Relaxed point defects in YNbO4 (C2/c)

Each is one defect in a periodic cell, named by the atoms that it adds and removes. Nearby atoms may have rearranged, and its site needn't be the most stable one. Unless it was free, the lattice is the bulk crystal's, which may come from another functional.

Mn in place of one Nb atom (MnNb9O40Y10, charge +2), loosely relaxed in r2SCAN:
60
Lattice="7.2411 5.4922 3.7761 7.2411 -5.4922 3.7761 3.2286 5.4922 -7.6013" pbc="T T T"
O 3.971 5.081 -6.516
O 5.611 3.085 -5.132
O 6.101 5.77 -4.946
Y 7.683 4.006 -4.766
Nb 4.211 4.296 -4.77
O 2.737 3.185 -4.43
O 9.407 5.985 -4.229
O 7.522 2.277 -3.193
O 10.932 7.791 -3.142
O 11.757 5.034 -3.031
Nb 6.052 1.161 -2.862
Y 9.626 1.411 -2.878
Mn 9.625 6.874 -2.879
O 7.501 5.038 -2.726
O 4.635 2.345 -2.569
O 11.729 2.274 -2.56
O 8.32 7.792 -2.617
O 9.855 5.993 -1.527
O 9.425 3.266 -1.362
O 6.271 0.341 -1.121
Y 11.57 4.007 -0.992
Y 4.39 4.081 -0.966
Nb 7.865 4.247 -1.042
Nb 15.044 4.297 -0.986
Y 7.902 -1.327 -0.861
O 2.51 0.341 -0.812
O 9.508 0.389 -0.774
O 6.015 5.83 -0.799
O 13.154 5.77 -0.811
O 6.445 3.103 -0.634
O 13.643 3.086 -0.626
O 4.145 2.344 0.637
O 11.237 2.34 0.588
O 8.25 5.214 0.607
O 11.648 -0.332 0.737
O 4.617 -0.346 0.789
O 15.282 5.083 0.759
Nb 2.729 1.159 0.93
Nb 9.776 1.229 0.943
Y 13.262 1.341 0.9
Y 6.229 1.464 0.917
Y 9.793 6.956 0.927
O 11.406 5.147 1.054
O 7.772 -0.277 1.235
O 8.324 2.387 1.236
O 9.576 -2.387 2.477
O 6.046 3.185 2.497
O 13.101 3.159 2.462
O 10.009 0.339 2.641
Y 8.123 4.164 2.704
Nb 11.633 4.29 2.809
Nb 8.156 -1.243 2.885
O 6.6 -2.229 3.206
O 10.166 3.158 3.155
O 14.939 2.387 4.384
Nb 13.488 1.227 4.676
Y 10.002 1.342 4.719
O 11.618 -0.331 4.883
O 12.028 2.34 5.033
O 13.757 0.388 6.394

Mn in place of one Nb atom (MnNb9O40Y10, atomic moments summing to 1.9 μB), loosely relaxed in r2SCAN:
60
Lattice="7.2411 5.4922 3.7761 7.2411 -5.4922 3.7761 3.2286 5.4922 -7.6013" pbc="T T T"
O 4.002 5.119 -6.508
O 5.67 3.141 -5.099
O 6.123 5.817 -4.953
Nb 4.234 4.303 -4.766
Y 7.76 4.073 -4.75
O 2.77 3.206 -4.381
O 7.537 2.299 -3.201
O 10.974 7.76 -3.145
O 11.751 5.035 -3.039
Nb 6.077 1.183 -2.852
Y 9.627 1.409 -2.878
Mn 9.624 6.766 -2.878
O 7.503 5.037 -2.719
O 11.715 2.299 -2.556
O 8.275 7.761 -2.609
O 4.636 2.335 -2.54
O 9.807 5.909 -1.366
O 9.392 3.192 -1.329
O 6.288 0.344 -1.12
Y 4.392 4.084 -0.967
Y 11.493 4.072 -1.008
Nb 7.905 4.291 -1.017
Nb 15.02 4.303 -0.992
Y 7.939 -1.395 -0.941
O 2.494 0.345 -0.813
O 9.546 0.365 -0.807
O 13.131 5.817 -0.805
O 13.584 3.142 -0.661
O 6.478 3.142 -0.613
O 4.146 2.335 0.608
O 11.243 2.344 0.583
O 11.679 -0.327 0.737
O 15.25 5.119 0.75
O 8.196 5.174 0.701
O 4.621 -0.345 0.78
Nb 2.706 1.183 0.92
Nb 9.794 1.21 0.918
Y 13.338 1.387 0.893
Y 9.777 6.925 0.871
Y 6.246 1.434 0.973
O 7.826 -0.318 1.143
O 11.403 5.148 1.063
O 8.341 2.348 1.264
O 6.014 3.206 2.448
O 9.547 -2.35 2.455
O 13.094 3.173 2.454
O 10.019 0.358 2.636
Y 8.086 4.097 2.785
Nb 11.633 4.303 2.809
Nb 8.12 -1.201 2.86
O 13.247 0.359 2.983
O 6.633 -2.299 3.173
O 6.217 0.419 3.211
O 10.172 3.173 3.164
O 14.922 2.348 4.357
Nb 13.47 1.21 4.7
Y 9.927 1.387 4.726
O 11.587 -0.326 4.882
O 12.022 2.344 5.038
O 13.719 0.365 6.426

Mn in place of one Nb atom (MnNb9O40Y10, charge -4, atomic moments summing to 3.8 μB), loosely relaxed in r2SCAN:
60
Lattice="7.2411 5.4922 3.7761 7.2411 -5.4922 3.7761 3.2286 5.4922 -7.6013" pbc="T T T"
O 4.091 5.198 -6.516
O 5.783 3.189 -5.022
O 6.166 5.872 -4.922
Nb 4.231 4.241 -4.816
Y 7.852 4.116 -4.744
O 2.751 3.13 -4.407
O 7.576 2.331 -3.208
O 11.234 7.965 -3.147
O 11.722 5.08 -3.028
Nb 6.1 1.204 -2.885
Y 9.631 1.402 -2.882
Mn 9.619 6.827 -2.89
O 7.532 5.083 -2.727
O 8.015 7.963 -2.608
O 4.611 2.322 -2.515
O 11.678 2.328 -2.542
O 9.355 3.116 -1.325
O 6.267 0.363 -1.117
O 9.698 5.722 -1.082
Y 7.924 -1.476 -1.042
Y 4.39 4.046 -0.965
Y 11.401 4.114 -1.014
Nb 7.99 4.383 -1.015
O 9.578 0.305 -0.889
Nb 15.023 4.236 -0.943
O 2.525 0.357 -0.823
O 13.084 5.876 -0.831
O 13.474 3.19 -0.738
O 6.523 3.204 -0.602
O 11.213 2.303 0.535
O 4.175 2.321 0.583
O 11.62 -0.388 0.711
O 4.621 -0.335 0.793
O 8.03 5.153 0.813
O 15.164 5.198 0.751
Nb 9.801 1.107 0.882
Nb 2.684 1.195 0.949
Y 13.362 1.468 0.894
Y 9.74 6.893 0.868
O 7.995 -0.339 1.026
Y 6.284 1.403 0.969
O 11.41 5.16 1.048
O 8.391 2.302 1.273
O 9.5 -2.294 2.447
O 6.031 3.124 2.487
O 13.027 3.196 2.478
O 10.051 0.374 2.659
Nb 11.631 4.385 2.81
Nb 8.042 -1.106 2.857
O 6.328 0.233 2.922
Y 8.104 4.014 2.884
O 13.196 0.382 2.965
O 10.239 3.191 3.143
O 6.674 -2.373 3.168
O 14.872 2.303 4.347
Nb 13.464 1.113 4.737
Y 9.895 1.47 4.731
O 11.635 -0.396 4.915
O 12.049 2.299 5.094
O 13.687 0.3 6.505

Mn in place of one Nb atom (MnNb9O40Y10, charge -3, atomic moments summing to 4.7 μB), loosely relaxed in r2SCAN:
60
Lattice="7.2411 5.4922 3.7761 7.2411 -5.4922 3.7761 3.2286 5.4922 -7.6013" pbc="T T T"
O 4.083 5.204 -6.495
O 5.78 3.198 -5.002
O 6.191 5.893 -4.95
Nb 4.218 4.207 -4.835
Y 7.864 4.131 -4.747
O 2.754 3.114 -4.421
O 7.558 2.334 -3.196
O 4.392 5.083 -3.106
O 11.235 7.997 -3.103
O 11.725 5.082 -3.039
Nb 6.094 1.222 -2.879
Y 9.625 1.399 -2.879
Mn 9.625 6.827 -2.886
O 7.526 5.078 -2.722
O 11.693 2.336 -2.558
O 8.017 7.983 -2.634
O 4.615 2.322 -2.519
O 9.355 3.113 -1.325
O 6.274 0.358 -1.137
O 9.694 5.725 -1.08
Y 7.919 -1.477 -1.044
Y 4.394 4.069 -0.971
Y 11.39 4.13 -1.012
Nb 7.988 4.376 -1.009
O 9.569 0.299 -0.889
Nb 15.035 4.215 -0.933
O 2.51 0.36 -0.795
O 13.478 3.199 -0.754
O 13.063 5.892 -0.813
O 6.517 3.202 -0.602
O 11.222 2.295 0.527
O 4.17 2.327 0.59
O 15.163 5.2 0.735
O 4.629 -0.337 0.781
O 8.032 5.15 0.817
Nb 9.802 1.116 0.875
Nb 2.691 1.226 0.944
Y 13.373 1.462 0.893
Y 9.728 6.876 0.877
O 7.993 -0.344 1.028
Y 6.296 1.385 0.965
O 11.397 5.154 1.061
O 8.391 2.301 1.27
O 9.511 -2.293 2.451
O 6.028 3.111 2.498
O 13.032 3.186 2.48
O 10.08 0.385 2.645
Nb 11.633 4.362 2.81
Nb 8.039 -1.12 2.851
O 6.329 0.235 2.924
Y 8.105 4.018 2.888
O 13.188 0.387 2.973
O 10.23 3.188 3.142
O 6.671 -2.38 3.17
O 14.873 2.304 4.358
Nb 13.463 1.119 4.741
Y 9.892 1.464 4.726
O 11.628 -0.407 4.94
O 12.042 2.295 5.094
O 13.685 0.294 6.507

Mn in place of one Nb atom (MnNb9O40Y10, charge +1, atomic moments summing to 1 μB), loosely relaxed in r2SCAN:
60
Lattice="7.2411 5.4922 3.7761 7.2411 -5.4922 3.7761 3.2286 5.4922 -7.6013" pbc="T T T"
O 3.988 5.102 -6.509
O 5.639 3.111 -5.12
O 6.115 5.79 -4.948
Y 7.721 4.03 -4.758
Nb 4.228 4.305 -4.764
O 2.762 3.199 -4.407
O 9.438 5.963 -4.31
O 7.53 2.284 -3.198
O 10.957 7.753 -3.149
O 11.757 5.03 -3.035
Nb 6.067 1.166 -2.855
Y 9.629 1.411 -2.876
Mn 9.629 6.808 -2.873
O 7.503 5.028 -2.722
O 4.642 2.338 -2.554
O 11.729 2.286 -2.559
O 8.3 7.751 -2.592
O 9.823 5.959 -1.434
O 9.413 3.22 -1.34
O 6.284 0.341 -1.116
Y 11.539 4.033 -0.999
Y 4.396 4.081 -0.967
Nb 7.89 4.262 -1.029
Nb 15.034 4.307 -0.992
Y 7.926 -1.358 -0.899
O 2.508 0.34 -0.812
O 9.526 0.378 -0.785
O 6.015 5.839 -0.795
O 13.145 5.788 -0.808
O 6.466 3.119 -0.618
O 13.624 3.111 -0.638
O 4.15 2.338 0.625
O 11.245 2.341 0.586
O 11.67 -0.328 0.741
O 8.228 5.192 0.655
O 4.624 -0.348 0.788
O 15.27 5.1 0.755
Nb 2.723 1.168 0.925
Nb 9.789 1.221 0.935
Y 13.304 1.359 0.898
Y 9.793 6.941 0.897
Y 6.239 1.449 0.95
O 11.409 5.145 1.058
O 7.798 -0.301 1.197
O 8.333 2.364 1.264
O 9.567 -2.373 2.464
O 6.03 3.2 2.478
O 13.101 3.165 2.46
O 10.02 0.348 2.64
Y 8.106 4.134 2.749
Nb 11.637 4.295 2.811
Nb 8.142 -1.232 2.876
O 6.617 -2.272 3.19
O 10.173 3.164 3.161
O 14.939 2.365 4.364
Nb 13.486 1.218 4.688
Y 9.968 1.358 4.724
O 11.606 -0.328 4.878
O 12.028 2.338 5.036
O 13.745 0.378 6.41

Mn in place of one Nb atom (MnNb23O96Y24, charge -2, atomic moments summing to 3.8 μB), loosely relaxed in r2SCAN:
144
Lattice="0.4703 -5.4922 11.3873 -7.0843 10.9844 0.0196 -7.0843 -10.9844 0.0196" pbc="T T T"
O -10.03 2.348 0.644
O -2.918 2.297 0.582
O -6.456 7.827 0.639
O -6.414 -3.002 0.695
O -2.458 -0.359 0.793
O -9.555 -0.336 0.799
O -6.038 5.16 0.785
O -6.116 -5.709 0.855
Y -7.926 -9.573 0.977
Y -11.346 -4.082 0.967
Y -4.453 -4.009 0.97
Nb -11.482 1.212 0.991
Nb -4.386 1.206 0.955
Y -7.927 1.438 0.962
Nb -7.911 6.697 0.963
O -10.033 -5.98 1.13
Mn -7.773 -4.322 1.051
O -6.273 -0.276 1.138
O -9.858 5.152 1.143
O -13.372 -0.343 1.154
O -5.844 -8.632 1.324
O -9.272 -3.26 1.318
O -2.282 -3.153 1.283
O -5.828 2.369 1.277
O -11.683 -2.328 2.527
O -8.169 3.173 2.533
O -8.199 -7.872 2.553
O -4.572 -2.316 2.59
O -11.251 0.344 2.701
O -4.145 0.361 2.677
O -7.715 5.846 2.698
O -7.865 -5.241 2.784
Y -9.57 -1.494 2.806
Nb -6.075 -1.223 2.816
Y -6.047 4.094 2.849
Y -6.142 -6.867 2.876
Nb -9.589 -6.634 2.856
Y -2.508 -1.408 2.856
Nb -13.136 -1.196 2.879
Nb -9.628 4.309 2.861
O -7.968 -10.648 3.043
O -4.461 -5.13 3.035
O -8.004 0.342 3.004
O -11.549 -5.111 3.057
O -3.997 -7.808 3.184
O -0.421 -2.335 3.175
O -3.974 3.182 3.219
O -7.511 -2.324 3.276
O -6.319 -8.651 4.439
O -2.762 -3.163 4.439
O -6.333 2.322 4.417
O -9.875 -3.153 4.472
O -5.846 -11.333 4.588
O -2.323 -5.838 4.582
O -5.874 -0.357 4.554
O -9.506 -5.834 4.671
Y -7.803 -4.121 4.743
Nb -7.774 1.168 4.736
Y -4.232 1.425 4.728
Nb -7.773 -9.786 4.772
Nb -11.306 -4.316 4.799
Nb -4.226 -4.298 4.763
Y -11.305 1.411 4.757
Y -7.759 6.9 4.76
O -6.138 -5.845 4.947
O -9.665 -0.363 4.911
O -2.598 -0.343 4.908
O -6.138 5.137 4.932
O -9.224 -8.661 5.128
O -12.763 -3.161 5.109
O -5.687 -3.184 5.109
O -9.216 2.321 5.086
O -4.467 -7.824 6.323
O -0.931 -2.328 6.308
O -4.485 3.157 6.336
O -8.024 -2.336 6.356
O -7.556 -10.644 6.492
O -4.003 -5.148 6.494
O -7.563 0.34 6.484
Y -5.918 -12.392 6.648
Y -2.381 -6.907 6.642
O -11.149 -5.136 6.56
Y -5.935 -1.414 6.635
Nb -2.389 -1.197 6.633
Y -9.48 -6.897 6.688
Nb -5.927 -6.692 6.679
Nb -9.469 -1.184 6.652
Nb -5.922 4.312 6.672
O -7.841 -5.147 6.843
O -4.306 0.343 6.794
O -11.352 0.354 6.81
O -7.828 5.839 6.824
O -7.381 -7.822 6.991
O -10.919 -2.323 7.008
O -3.842 -2.335 6.972
O -7.376 3.167 6.991
O -9.718 -8.66 8.237
O -13.267 -3.164 8.222
O -6.173 -3.155 8.23
O -9.706 2.331 8.226
O -5.712 -5.829 8.392
O -9.268 -0.338 8.397
O -2.193 -0.347 8.353
O -5.728 5.147 8.413
Nb -4.081 -9.795 8.538
Nb -0.54 -4.302 8.541
Nb -4.087 1.187 8.53
Y -7.617 -9.601 8.614
Nb -7.629 -4.29 8.566
Y -4.081 -4.08 8.558
Y -11.184 -4.041 8.609
Y -7.624 1.412 8.553
O -5.941 -11.316 8.674
O -9.542 -5.818 8.746
O -2.426 -5.831 8.703
O -5.993 -0.342 8.709
O -5.516 -8.641 8.861
O -9.085 -3.151 8.913
O -1.985 -3.155 8.863
O -5.531 2.336 8.876
O -7.85 -7.789 10.06
O -4.321 -2.32 10.112
O -7.844 3.166 10.122
O -11.472 -2.248 10.159
O -3.892 -10.596 10.296
O -7.4 -5.127 10.295
O -0.32 -5.143 10.277
O -3.869 0.356 10.257
Nb -2.206 -6.67 10.44
Y -2.184 -1.379 10.45
Nb -5.864 -12.05 10.484
Y -5.772 -6.937 10.51
Nb -9.29 -6.683 10.463
Y -9.361 -1.386 10.467
Nb -5.77 -1.181 10.451
Y -5.757 4.075 10.462
O -7.628 -10.704 10.569
O -11.235 -5.121 10.649
O -4.114 -5.146 10.615
O -7.691 0.366 10.618
O -7.195 -13.338 10.79
O -10.751 -7.811 10.794
O -3.644 -7.814 10.752
O -7.236 -2.307 10.781

Mn in place of one Nb atom (MnNb23O96Y24, charge -1, atomic moments summing to 2.9 μB), relaxed in r2SCAN:
144
Lattice="0.4703 -5.4922 11.3873 -7.0843 10.9844 0.0196 -7.0843 -10.9844 0.0196" pbc="T T T"
O -10.031 2.336 0.649
O -2.937 2.323 0.614
O -6.473 7.827 0.65
O -6.599 -3.259 0.669
O -6.043 -5.857 0.835
O -9.56 -0.351 0.807
O -2.493 -0.354 0.796
O -6.01 5.15 0.8
Y -7.937 -9.568 0.977
Mn -7.936 -4.422 0.976
Y -11.382 -4.078 0.966
Y -4.491 -4.077 0.984
Nb -11.482 1.198 0.994
Nb -4.389 1.195 0.959
Y -7.936 1.423 0.972
Nb -7.936 6.704 0.975
O -9.827 -5.857 1.119
O -6.308 -0.349 1.139
O -9.865 5.149 1.15
O -13.386 -0.352 1.164
O -5.851 -8.661 1.321
O -9.273 -3.259 1.281
O -2.319 -3.163 1.289
O -5.841 2.336 1.298
O -11.684 -2.333 2.526
O -4.643 -2.326 2.541
O -8.175 3.174 2.542
O -8.179 -7.816 2.553
O -7.769 -5.095 2.725
O -11.246 0.34 2.709
O -4.179 0.354 2.694
O -7.726 5.844 2.703
Y -9.58 -1.462 2.834
Y -6.11 -6.871 2.879
Nb -9.592 -6.625 2.872
Y -2.548 -1.42 2.86
Nb -13.15 -1.212 2.881
Nb -6.086 -1.177 2.877
Y -6.066 4.095 2.859
Nb -9.632 4.308 2.873
O -8.003 -10.639 3.036
O -11.514 -5.131 3.043
O -4.455 -5.138 3.045
O -7.984 0.363 3.032
O -3.998 -7.815 3.189
O -0.449 -2.334 3.175
O -3.965 3.197 3.189
O -7.524 -2.28 3.294
O -6.324 -8.656 4.434
O -2.79 -3.158 4.436
O -6.326 2.344 4.433
O -9.875 -3.151 4.463
O -5.861 -11.336 4.582
O -9.427 -5.823 4.642
O -2.335 -5.834 4.594
O -5.864 -0.322 4.609
Y -7.777 -4.082 4.746
Y -4.23 1.433 4.749
Nb -7.78 -9.789 4.764
Nb -11.317 -4.299 4.784
Nb -4.239 -4.302 4.777
Nb -7.773 1.195 4.766
Y -11.313 1.411 4.767
Y -7.785 6.905 4.769
O -6.134 -5.831 4.948
O -9.669 -0.351 4.924
O -2.611 -0.344 4.918
O -6.144 5.155 4.928
O -9.227 -8.651 5.113
O -12.773 -3.153 5.092
O -5.678 -3.155 5.112
O -9.225 2.335 5.101
O -4.476 -7.819 6.329
O -0.937 -2.327 6.314
O -4.484 3.171 6.332
O -8.021 -2.326 6.36
O -7.562 -10.642 6.489
O -11.129 -5.135 6.525
O -4.018 -5.143 6.511
O -7.571 0.355 6.504
Nb -2.388 -1.187 6.647
Y -5.925 -12.388 6.654
Y -9.47 -6.892 6.682
Y -2.391 -6.903 6.658
Nb -5.929 -6.681 6.682
Y -5.933 -1.404 6.665
Nb -9.471 -1.183 6.662
Nb -5.931 4.314 6.665
O -7.83 -5.142 6.844
O -11.364 0.354 6.826
O -4.298 0.353 6.818
O -7.842 5.839 6.836
O -7.381 -7.821 6.985
O -10.923 -2.324 7.004
O -3.839 -2.324 6.994
O -7.381 3.168 6.997
O -9.723 -8.65 8.233
O -13.266 -3.16 8.238
O -6.17 -3.155 8.243
O -9.719 2.339 8.254
O -5.72 -5.843 8.415
O -9.27 -0.337 8.405
O -2.172 -0.342 8.374
O -5.725 5.15 8.402
Nb -4.087 -9.795 8.549
Nb -4.086 1.198 8.548
Y -7.619 -9.576 8.591
Nb -7.627 -4.292 8.571
Nb -0.541 -4.302 8.551
Y -11.175 -4.059 8.589
Y -4.086 -4.082 8.572
Y -7.631 1.415 8.57
O -5.971 -11.317 8.696
O -9.547 -5.813 8.735
O -2.447 -5.844 8.73
O -5.99 -0.338 8.727
O -5.523 -8.642 8.872
O -1.991 -3.161 8.876
O -9.079 -3.149 8.91
O -5.54 2.338 8.888
O -7.875 -7.773 10.043
O -11.439 -2.296 10.149
O -4.317 -2.323 10.131
O -7.877 3.159 10.149
O -3.889 -10.62 10.294
O -7.411 -5.13 10.303
O -0.327 -5.143 10.284
O -3.862 0.352 10.274
Y -2.205 -1.379 10.444
Nb -5.809 -12.115 10.47
Y -5.82 -6.955 10.502
Nb -9.316 -6.674 10.46
Nb -2.255 -6.697 10.461
Y -9.337 -1.397 10.475
Nb -5.769 -1.183 10.463
Y -5.779 4.08 10.466
O -7.63 -10.588 10.614
O -4.144 -5.155 10.627
O -11.231 -5.138 10.649
O -7.683 0.356 10.635
O -7.221 -13.309 10.783
O -10.765 -7.818 10.797
O -3.715 -7.824 10.812
O -7.227 -2.315 10.798

Mn in place of one Nb atom (MnNb9O40Y10, charge +2), loosely relaxed in HSE06:
60
Lattice="7.2411 5.4922 3.7761 7.2411 -5.4922 3.7761 3.2286 5.4922 -7.6013" pbc="T T T"
O 3.97 5.079 -6.513
O 5.595 3.093 -5.144
O 6.096 5.766 -4.949
Y 7.668 3.991 -4.764
Nb 4.209 4.303 -4.776
O 2.741 3.202 -4.426
O 9.404 6.008 -4.206
O 7.511 2.26 -3.197
O 10.91 7.769 -3.141
O 11.761 5.032 -3.035
Nb 6.05 1.146 -2.866
Y 9.626 1.414 -2.878
Mn 9.628 6.873 -2.879
O 7.497 5.035 -2.722
O 4.643 2.323 -2.563
O 11.74 2.258 -2.557
O 8.344 7.768 -2.618
O 9.858 6.011 -1.55
O 9.415 3.288 -1.367
O 6.268 0.344 -1.126
Y 11.585 3.99 -0.994
Y 4.391 4.081 -0.966
Nb 7.858 4.257 -1.046
Nb 15.045 4.304 -0.981
Y 7.895 -1.312 -0.848
O 2.514 0.345 -0.807
O 9.504 0.393 -0.767
O 6.014 5.835 -0.796
O 13.158 5.767 -0.808
O 6.449 3.118 -0.631
O 13.659 3.094 -0.613
O 4.137 2.323 0.631
O 11.224 2.322 0.579
O 8.255 5.218 0.593
O 11.641 -0.34 0.73
O 4.619 -0.352 0.786
O 15.282 5.079 0.756
Nb 2.731 1.144 0.934
Nb 9.772 1.22 0.946
Y 13.242 1.328 0.898
Y 6.231 1.475 0.899
Y 9.792 6.967 0.945
O 11.405 5.14 1.056
O 7.767 -0.275 1.249
O 8.333 2.376 1.248
O 9.573 -2.373 2.473
O 6.042 3.201 2.493
O 13.089 3.176 2.455
O 10.01 0.345 2.639
Y 8.128 4.181 2.691
Nb 11.633 4.302 2.809
Nb 8.165 -1.234 2.889
O 6.609 -2.205 3.211
O 10.176 3.177 3.164
O 14.93 2.374 4.371
Nb 13.491 1.218 4.673
Y 10.023 1.328 4.722
O 11.625 -0.34 4.889
O 12.04 2.322 5.042
O 13.76 0.392 6.387

Mn in place of one Nb atom (MnNb9O40Y10, charge +1, atomic moments summing to 1 μB), relaxed in HSE06:
60
Lattice="7.2411 5.4922 3.7761 7.2411 -5.4922 3.7761 3.2286 5.4922 -7.6013" pbc="T T T"
O 3.989 5.099 -6.506
O 5.625 3.122 -5.127
O 6.112 5.789 -4.951
Y 7.71 4.021 -4.754
Nb 4.226 4.312 -4.767
O 2.766 3.217 -4.398
O 9.439 5.972 -4.294
O 7.521 2.266 -3.202
O 10.941 7.733 -3.15
O 11.77 5.02 -3.039
Nb 6.066 1.153 -2.856
Y 9.629 1.411 -2.876
Mn 9.629 6.807 -2.875
O 7.492 5.019 -2.717
O 11.738 2.269 -2.553
O 8.318 7.732 -2.596
O 4.65 2.318 -2.547
O 9.824 5.969 -1.456
O 9.403 3.238 -1.346
O 6.281 0.346 -1.121
Y 11.55 4.023 -1.001
Y 4.396 4.08 -0.965
Nb 7.885 4.274 -1.031
Nb 15.035 4.313 -0.987
Y 7.922 -1.347 -0.892
O 2.511 0.346 -0.807
O 9.527 0.382 -0.779
O 6.013 5.844 -0.791
O 13.15 5.788 -0.804
O 6.472 3.136 -0.611
O 13.636 3.122 -0.629
O 4.14 2.319 0.618
O 11.236 2.323 0.579
O 8.23 5.194 0.645
O 11.664 -0.335 0.736
O 4.623 -0.352 0.786
O 15.269 5.098 0.753
Nb 2.724 1.155 0.928
Nb 9.788 1.212 0.938
Y 13.295 1.35 0.896
Y 6.242 1.457 0.941
Y 9.79 6.948 0.906
O 11.41 5.14 1.061
O 7.798 -0.3 1.204
O 8.344 2.352 1.274
O 9.561 -2.357 2.456
O 6.025 3.216 2.47
O 13.089 3.183 2.453
O 10.022 0.353 2.637
Y 8.109 4.146 2.74
Nb 11.637 4.308 2.812
Nb 8.147 -1.22 2.878
O 6.628 -2.252 3.195
O 10.184 3.184 3.169
O 14.927 2.352 4.353
Nb 13.485 1.209 4.686
Y 9.979 1.35 4.727
O 11.611 -0.335 4.886
O 12.038 2.322 5.045
O 13.743 0.382 6.404

Mn in place of one Nb atom (MnNb9O40Y10, atomic moments summing to 1.9 μB), loosely relaxed in HSE06:
60
Lattice="7.2411 5.4922 3.7761 7.2411 -5.4922 3.7761 3.2286 5.4922 -7.6013" pbc="T T T"
O 4.002 5.113 -6.502
O 5.654 3.153 -5.105
O 6.122 5.82 -4.958
Nb 4.233 4.314 -4.764
Y 7.75 4.067 -4.745
O 2.775 3.22 -4.375
O 7.529 2.28 -3.204
O 10.967 7.744 -3.15
O 11.756 5.029 -3.043
Nb 6.076 1.169 -2.853
Y 9.626 1.407 -2.879
Mn 9.625 6.765 -2.878
O 7.499 5.031 -2.716
O 11.723 2.281 -2.553
O 8.284 7.746 -2.605
O 4.644 2.317 -2.536
O 9.81 5.916 -1.377
O 9.384 3.212 -1.336
O 6.284 0.348 -1.126
Y 4.391 4.086 -0.967
Y 11.503 4.068 -1.014
Nb 7.898 4.302 -1.021
Nb 15.02 4.316 -0.994
Y 7.935 -1.386 -0.937
O 2.499 0.348 -0.807
O 9.545 0.371 -0.801
O 13.132 5.82 -0.8
O 13.599 3.153 -0.654
O 6.483 3.158 -0.609
O 4.138 2.317 0.604
O 11.233 2.329 0.575
O 11.674 -0.332 0.732
O 15.249 5.112 0.745
O 8.197 5.173 0.69
O 4.622 -0.35 0.779
Nb 2.706 1.169 0.92
Nb 9.795 1.199 0.919
Y 13.333 1.38 0.891
Y 9.774 6.928 0.879
Y 6.25 1.436 0.965
O 11.401 5.141 1.065
O 7.826 -0.319 1.154
O 8.352 2.336 1.271
O 6.007 3.219 2.442
O 13.082 3.189 2.448
O 9.542 -2.335 2.45
O 10.02 0.366 2.632
Y 8.088 4.107 2.781
Nb 11.633 4.318 2.81
Nb 8.127 -1.19 2.864
O 13.246 0.364 2.987
O 6.641 -2.279 3.18
O 6.215 0.424 3.222
O 10.183 3.19 3.172
O 14.912 2.335 4.349
Nb 13.469 1.198 4.701
Y 9.933 1.379 4.729
O 11.592 -0.332 4.886
O 12.033 2.328 5.046
O 13.72 0.371 6.422

Mn in place of one Nb atom (MnNb9O40Y10, charge -1, atomic moments summing to 2.9 μB), loosely relaxed in HSE06:
60
Lattice="7.2411 5.4922 3.7761 7.2411 -5.4922 3.7761 3.2286 5.4922 -7.6013" pbc="T T T"
O 4.009 5.128 -6.492
O 5.675 3.184 -5.096
O 6.146 5.839 -4.957
Y 7.802 4.105 -4.778
Nb 4.238 4.32 -4.75
O 2.804 3.226 -4.335
O 7.533 2.303 -3.226
O 10.962 7.708 -3.189
O 11.523 5.123 -3.025
Nb 6.09 1.191 -2.852
Y 9.626 1.426 -2.878
Mn 9.626 6.558 -2.879
O 7.729 5.122 -2.734
O 8.29 7.707 -2.568
O 4.642 2.309 -2.511
O 11.719 2.304 -2.532
O 9.376 3.19 -1.308
O 6.316 0.345 -1.145
O 9.786 5.89 -1.127
Y 7.978 -1.463 -1.01
Y 4.392 4.084 -0.967
Y 11.45 4.104 -0.98
Nb 15.016 4.32 -1.008
Nb 7.961 4.365 -0.978
O 2.468 0.346 -0.787
O 9.599 0.364 -0.822
O 13.107 5.839 -0.801
O 6.043 5.85 -0.807
O 6.519 3.208 -0.653
O 13.578 3.184 -0.663
O 4.141 2.31 0.579
O 11.241 2.326 0.601
O 4.614 -0.356 0.741
O 15.243 5.127 0.734
O 11.712 -0.331 0.751
O 8.122 5.144 0.791
Nb 2.693 1.191 0.92
Nb 9.803 1.187 0.914
Y 6.263 1.415 0.946
Y 13.421 1.417 0.887
Y 9.761 6.906 0.897
O 7.9 -0.348 1.054
O 11.41 5.136 1.102
O 8.362 2.315 1.256
O 5.98 3.226 2.402
O 13.099 3.177 2.446
O 9.506 -2.285 2.496
O 9.982 0.358 2.651
Nb 8.065 -1.129 2.822
Nb 11.633 4.277 2.81
Y 8.047 4.029 2.853
O 6.237 0.401 2.972
O 6.647 -2.301 3.152
O 10.167 3.178 3.174
O 14.902 2.315 4.365
Nb 13.462 1.187 4.706
Y 9.844 1.417 4.733
O 11.553 -0.331 4.868
O 12.024 2.326 5.02
O 13.666 0.365 6.443
